Relaxed surfaces of ScLiTe2Pd2 (R-3m)

Miller indices refer to the conventional cell with roughly a = 4.3 Å, c = 21.3 Å. A slab's termination, or an adsorbate's site, needn't be the most stable one. Unless it was free, the lattice is the bulk crystal's, which may come from another functional.

A (0001) slab (4 Li, 8 Pd, 4 Sc and 8 Te atoms), relaxed in r2SCAN+rVV10 with the first 10 atoms held:
24
Lattice="4.4632 0 0 0 7.7305 0 0 0 29.4466" pbc="T T F"
Pd 0 2.577 12.04
Pd 2.232 6.442 12.04
Te 0 0 13.082
Te 2.232 3.865 13.082
Li 0 2.577 14.723
Li 2.232 6.442 14.723
Te 2.232 1.288 16.364
Te 0 5.154 16.364
Pd 0 2.577 17.407
Pd 2.232 6.442 17.407
Li 0 0.102 7.802
Te 2.232 6.517 8.995
Te 0 2.607 9.076
Pd 2.232 3.958 10.105
Pd 0 0.005 10.316
Sc 2.232 1.355 11.042
Sc 0 5.136 11.041
Sc 2.232 3.882 18.406
Sc 0 7.664 18.405
Pd 2.232 1.283 19.131
Pd 0 5.061 19.341
Te 2.232 6.412 20.37
Te 0 2.502 20.451
Li 2.232 1.187 21.644

A (0001) slab (2 Li, 4 Pd, 2 Sc and 4 Te atoms), relaxed in r2SCAN+rVV10 with the first 5 atoms held:
12
Lattice="4.4632 0 0 -2.2316 3.8653 0 0 0 27.8056" pbc="T T F"
Sc 2.232 1.288 11.087
Pd 0 2.577 12.04
Te 0 0 13.082
Li 0 2.577 14.723
Te 2.232 1.288 16.364
Li 0 0 7.697
Te 0 2.577 8.905
Pd 0 0 10.238
Pd 0 2.577 17.399
Sc 0 0 18.415
Pd 2.232 1.288 19.439
Te 0 2.577 20.282

A (0001) slab (2 Li, 4 Pd, 2 Sc and 4 Te atoms), relaxed in RPBE:
12
Lattice="4.5543 0 0 0 7.8883 0 0 0 22.3859" pbc="T T F"
Li 0 0.207 7.919
Te 0 2.75 9.134
Te 2.277 6.735 9.127
Pd 2.277 4.125 10.088
Pd 0 0.038 10.411
Sc 2.277 1.315 11.193
Sc 0 5.259 11.193
Pd 0 2.591 11.975
Pd 2.277 6.393 12.298
Te 2.277 3.783 13.259
Te 0 7.768 13.252
Li 0 2.422 14.467

A (0001) slab with H added as an adsorbate (1 H, 4 Li, 8 Pd, 4 Sc and 8 Te atoms), relaxed in RPBE with the first 14 atoms held:
25
Lattice="4.5543 7.8883 0 -4.5543 7.8883 0 0 0 22.3859" pbc="T T F"
Li 0 0.207 6.669
Li 0 8.095 6.669
Te 0 2.75 7.884
Te -2.277 6.735 7.877
Te 2.277 6.735 7.877
Te 0 10.638 7.884
Pd -2.277 4.125 8.838
Pd 2.277 4.125 8.838
Pd 0 0.038 9.161
Pd 0 7.926 9.161
Sc 0 5.259 9.943
Sc -2.277 9.203 9.943
Sc 2.277 9.203 9.943
Sc 0 13.147 9.943
Pd 0.024 2.465 11.145
Pd -2.278 6.448 11.13
Pd 2.277 6.553 11.115
Pd -0.028 10.356 11.14
Te 2.275 11.699 11.813
Te -2.28 11.788 11.772
Te -0.017 7.747 11.993
Te 0.016 15.633 11.994
Li 0.872 2.063 13.722
Li -0.853 9.968 13.723
H -2.267 9.8 14.679

A (0001) slab with H added as an adsorbate (1 H, 4 Li, 8 Pd, 4 Sc and 8 Te atoms), relaxed in RPBE with the first 14 atoms held:
25
Lattice="4.5543 7.8883 0 -4.5543 7.8883 0 0 0 22.3859" pbc="T T F"
Li 0 0.207 6.669
Li 0 8.095 6.669
Te 0 2.75 7.884
Te -2.277 6.735 7.877
Te 2.277 6.735 7.877
Te 0 10.638 7.884
Pd -2.277 4.125 8.838
Pd 2.277 4.125 8.838
Pd 0 0.038 9.161
Pd 0 7.926 9.161
Sc 0 5.259 9.943
Sc -2.277 9.203 9.943
Sc 2.277 9.203 9.943
Sc 0 13.147 9.943
Pd -0.057 2.685 10.673
Pd 0.059 10.574 10.673
Pd 2.276 5.564 11.463
Pd -2.279 6.578 11.661
H -2.279 8.227 11.774
Te 0.37 7.484 11.917
Te 4.18 7.486 11.918
Te 2.279 11.732 12.025
Te -2.274 10.966 12.324
Li -0.248 2.088 13.154
Li 0.256 9.971 13.153

A (0001) slab with H added as an adsorbate (1 H, 4 Li, 8 Pd, 4 Sc and 8 Te atoms), relaxed in RPBE with the first 14 atoms held:
25
Lattice="4.5543 7.8883 0 -4.5543 7.8883 0 0 0 22.3859" pbc="T T F"
Li 0 0.207 6.669
Li 0 8.095 6.669
Te 0 2.75 7.884
Te -2.277 6.735 7.877
Te 2.277 6.735 7.877
Te 0 10.638 7.884
Pd -2.277 4.125 8.838
Pd 2.277 4.125 8.838
Pd 0 0.038 9.161
Pd 0 7.926 9.161
Sc 0 5.259 9.943
Sc -2.277 9.203 9.943
Sc 2.277 9.203 9.943
Sc 0 13.147 9.943
H -1.463 3.782 10.529
Pd -0.071 2.591 10.681
Pd 0.069 10.503 10.77
Pd 1.985 6.587 11.381
Pd -2.81 6.646 11.481
Te 2.013 3.917 11.826
Te -0.381 7.779 11.958
Te 4.126 8.091 12.068
Te 1.096 12.16 12.806
Li -1.062 3.2 12.869
Li -0.745 10.274 13.289

A (0001) slab (4 Li, 8 Pd, 4 Sc and 8 Te atoms), relaxed in RPBE with the first 14 atoms held:
24
Lattice="4.5543 7.8883 0 -4.5543 7.8883 0 0 0 22.3859" pbc="T T F"
Li 0 0.207 6.669
Li 0 8.095 6.669
Te 0 2.75 7.884
Te -2.277 6.735 7.877
Te 2.277 6.735 7.877
Te 0 10.638 7.884
Pd -2.277 4.125 8.838
Pd 2.277 4.125 8.838
Pd 0 0.038 9.161
Pd 0 7.926 9.161
Sc 0 5.259 9.943
Sc -2.277 9.203 9.943
Sc 2.277 9.203 9.943
Sc 0 13.147 9.943
Pd -0.003 2.586 10.72
Pd 0.002 10.475 10.72
Pd -2.277 6.369 11.048
Pd 2.277 6.36 11.063
Te 0.002 7.743 11.998
Te -2.277 11.64 12.017
Te 2.278 11.647 12.017
Te -0.001 15.631 11.998
Li 0.001 2.392 13.211
Li 0.003 10.281 13.211
